Relaxed crystal structures

K2PtH4 (I4/mmm), relaxed in r2SCAN:
{"group": "I4/mmm", "cell": {"a": 5.741, "c": 7.719}, "sites": [["K", "4d", 0, 0.5, 0.25], ["Pt", "2a", 0, 0, 0], ["H", "8h", 0.203, 0.203, 0]]}

Cs2PtH4 (I4/mmm), relaxed in r2SCAN:
{"group": "I4/mmm", "cell": {"a": 6.253, "c": 8.7}, "sites": [["Cs", "4d", 0, 0.5, 0.25], ["Pt", "2a", 0, 0, 0], ["H", "8h", 0.1865, 0.1865, 0]]}

K2MgH4 (I4/mmm), relaxed in r2SCAN:
{"group": "I4/mmm", "cell": {"a": 6.309, "c": 6.9}, "sites": [["K", "4d", 0, 0.5, 0.25], ["Mg", "2a", 0, 0, 0], ["H", "8h", 0.2122, 0.2122, 0]]}

Cs2MgH4 (I4/mmm), relaxed in r2SCAN:
{"group": "I4/mmm", "cell": {"a": 6.883, "c": 7.861}, "sites": [["Cs", "4d", 0, 0.5, 0.25], ["Mg", "2a", 0, 0, 0], ["H", "8h", 0.1954, 0.1954, 0]]}
